Relaxed point defects in Li5As4 (C2/m)

Each is one defect in a periodic cell, named by the atoms that it adds and removes. Nearby atoms may have rearranged, and its site needn't be the most stable one. Unless it was free, the lattice is the bulk crystal's, which may come from another functional.

One interstitial F atom (As32FLi40), relaxed in PBEsol with the lattice free:
73
Lattice="2.8475 -8.1258 -8.424 -5.6949 0 16.8481 -12.0053 -0.0001 8.3644" pbc="T T T"
As -2.29 -8.06 -3.323
Li 0.35 -4.019 -3.122
Li -6.385 -8.01 -1.547
Li -1.874 -5.988 -1.359
As -3.674 -8.113 -1.315
Li -4.392 -6.107 0.089
Li -8.628 -8.095 0.175
As -5.838 -7.967 1.137
Li -2.604 -4.013 1.149
As -0.896 -6.084 1.244
Li -7.331 -5.837 1.162
As -0.793 -2.03 1.25
As -5.367 -4.037 1.281
Li -9.579 -8.111 3.075
Li -4.998 -6.099 3.091
Li -4.867 -2.03 3.121
As -2.302 -6.149 3.22
As -2.226 -2.03 3.231
As -6.93 -8.019 3.285
As -6.785 -3.97 3.263
As -9.816 -6.145 5.015
As -5.137 -4.125 5.101
Li -2.501 -4.036 5.226
As -9.476 -2.03 5.226
Li -2.501 -0.024 5.226
Li -7.097 -6.063 5.266
Li -6.919 -2.03 5.319
Li -9.232 -4.175 6.877
As -11.228 -6.128 6.996
As -11.106 -2.03 7.038
Li -4.714 -2.03 7.046
Li -9.328 -8.108 7.094
Li -4.721 -6.198 7.065
As -6.522 -4.073 7.109
Li -3.059 -4.039 8.303
Li -3.059 -0.021 8.303
Li -7.599 -2.03 8.443
Li -7.239 -6.078 8.513
Li -11.475 -4.091 8.599
Li -10.178 -6.349 9.586
As -8.685 -4.219 9.561
As -3.743 -6.102 9.668
Li -5.653 -3.673 9.723
Li -5.653 -0.387 9.723
Li -10.172 -2.03 9.873
F -6.53 -2.03 9.923
As -3.406 -2.03 9.851
Li -7.674 -2.03 11.364
Li -12.294 -8.035 11.468
Li -7.845 -6.087 11.515
Li -12.426 -4.075 11.499
As -5.149 -6.036 11.644
As -9.778 -4.167 11.709
As -4.759 -2.03 11.906
As -12.664 -6.04 13.439
As -8.034 -4.004 13.463
As -12.602 -2.03 13.458
As -8.034 -0.056 13.463
Li -9.934 -2.03 13.611
Li -9.945 -6.123 13.69
Li -5.345 -0.041 13.726
As -14.075 -6.058 15.42
Li -12.176 -4.078 15.518
As -9.446 -4.054 15.451
As -13.979 -2.03 15.459
Li -7.522 -2.03 15.533
As -9.446 -0.006 15.451
Li -10.251 -2.03 16.763
Li -12.858 -2.03 17.999
Li -8.299 -0.047 17.997
As -11.062 -0.023 18.129
Li -15.141 -4.151 19.892
As -12.479 -0.09 20.111
